Relaxed structures: P63/mmc BaAgP(10-12) on F-43m GaSb(110)

1 cell of BaAgP(10-12) on 2 of GaSb(110), with [1-210] along [1-10]; the film is strained by +3.7% and −3.6% in the plane and +0.2% along its normal. The learned potential PET-MAD placed the film on the substrate, for up to three pairs of terminations. DFT then relaxed up to 6 Å on each side of the interface, with the rest of the substrate held and the rest of the film rigid, and the same atoms of each slab alone.

The interface (16 Ag, 16 Ba, 22 Ga, 16 P and 22 Sb atoms), relaxed in r2SCAN+rVV10:
92
Lattice="4.3202 0 0 0 12.2194 0 0 0 60.48" pbc="T T F"
Sb 2.155 1.736 7.595
Sb 2.155 7.846 7.595
Ga 4.313 0.458 8.375
Ga 4.313 6.568 8.375
Ga 2.165 3.026 9.932
Ga 2.165 9.136 9.932
Sb 0.003 4.568 10.06
Sb 0.003 10.677 10.06
Ga 0.003 0.015 12.203
Sb 2.163 1.552 12.167
Ga 0.003 6.124 12.203
Sb 2.163 7.662 12.167
Ga 2.16 3.055 14.349
Sb 0 4.582 14.349
Ga 2.16 9.165 14.349
Sb 0 10.692 14.349
Ga 0 0 16.509
Sb 2.16 1.527 16.509
Ga 0 6.11 16.509
Sb 2.16 7.637 16.509
Ga 2.16 3.055 18.669
Sb 0 4.582 18.669
Ga 2.16 9.165 18.669
Sb 0 10.692 18.669
Ga 0 0 20.829
Sb 2.16 1.527 20.829
Ga 0 6.11 20.829
Sb 2.16 7.637 20.829
Ga 2.16 3.055 22.989
Sb 0 4.582 22.989
Ga 2.16 9.165 22.989
Sb 0 10.692 22.989
Sb 2.184 1.498 25.126
Sb 2.121 7.647 25.123
Ga 4.285 6.123 25.152
Ga 0.019 12.194 25.185
Ga 2.088 9.243 27.21
Ga 2.144 2.977 27.3
Sb 0.014 4.501 27.259
Sb 4.248 10.767 27.438
Ga 0.38 6.277 29.147
Sb 2.568 7.753 29.363
Sb 1.93 1.704 29.567
Ga 4.075 0.109 29.673
Ag 1.67 6.055 31.53
P 3.916 11.583 31.911
Ba 3.967 3.025 32.137
Ba 1.668 9.28 32.213
Ag 1.766 0.462 32.647
P 3.857 6.241 32.786
P 1.754 2.135 34.578
Ag 3.882 8.19 34.58
Ba 1.735 5.563 35.075
Ba 3.902 11.751 35.105
Ag 3.908 3.003 35.557
P 1.732 9.082 35.568
P 3.905 4.674 37.516
Ag 1.743 10.809 37.528
Ba 1.744 2.087 38.013
Ba 3.904 8.198 38.013
Ag 1.744 5.587 38.5
P 3.903 11.719 38.513
P 1.745 7.327 40.443
Ag 3.903 1.243 40.454
Ba 3.904 4.74 40.94
Ba 1.744 10.851 40.94
P 1.743 2.153 41.439
Ag 3.904 8.24 41.426
Ag 1.743 3.896 43.381
P 3.905 9.98 43.369
Ba 3.904 1.284 43.866
Ba 1.744 7.393 43.866
P 3.903 4.806 44.366
Ag 1.744 10.893 44.352
P 1.745 0.414 46.295
Ag 3.903 6.549 46.307
Ba 1.744 3.937 46.792
Ba 3.904 10.046 46.792
Ag 3.904 1.326 47.279
P 1.743 7.459 47.292
P 3.905 3.086 49.24
Ag 1.746 9.129 49.231
Ba 1.743 0.443 49.704
Ba 3.903 6.522 49.666
Ag 1.746 3.89 50.285
P 3.905 9.949 50.297
P 1.748 5.772 52.171
Ag 3.904 11.847 52.224
Ba 1.742 9.369 52.575
Ba 3.906 2.913 52.828
P 1.744 0.618 52.893
Ag 3.909 6.366 52.917

The strained slab of P63/mmc BaAgP(10-12) alone (16 Ag, 16 Ba and 16 P atoms), relaxed in r2SCAN+rVV10:
48
Lattice="4.3202 0 0 0 12.2194 0 0 0 34.56" pbc="T T F"
Ag 1.704 5.948 6.697
Ba 1.702 9.331 6.824
P 3.863 11.592 6.8
Ba 3.863 2.848 7.125
Ag 1.702 0.355 7.51
P 3.863 6.356 7.527
P 1.702 2.222 9.402
Ag 3.862 8.282 9.364
Ba 1.702 5.658 10.004
Ba 3.861 11.732 9.973
Ag 3.861 3.051 10.445
P 1.702 9.068 10.438
P 3.862 4.712 12.392
Ag 1.7 10.847 12.403
Ba 1.701 2.124 12.889
Ba 3.862 8.236 12.889
Ag 1.701 5.625 13.375
P 3.861 11.757 13.388
Ag 3.86 1.281 15.33
P 1.702 7.365 15.318
Ba 3.861 4.777 15.815
Ba 1.702 10.889 15.815
P 1.7 2.191 16.315
Ag 3.861 8.278 16.302
P 3.862 10.018 18.244
Ag 1.7 3.934 18.256
Ba 3.862 1.322 18.741
Ba 1.701 7.431 18.741
P 3.861 4.844 19.241
Ag 1.701 10.931 19.228
P 1.702 0.452 21.171
Ag 3.86 6.587 21.182
Ba 1.702 3.975 21.668
Ba 3.861 10.084 21.668
Ag 3.861 1.364 22.154
P 1.7 7.497 22.168
P 3.863 3.124 24.116
Ag 1.703 9.167 24.106
Ba 3.861 6.56 24.542
Ba 1.7 0.481 24.58
Ag 1.703 3.928 25.16
P 3.862 9.987 25.172
P 1.705 5.809 27.046
Ag 3.861 11.885 27.099
Ba 1.699 9.407 27.45
Ba 3.864 2.95 27.704
P 1.701 0.656 27.768
Ag 3.866 6.404 27.793
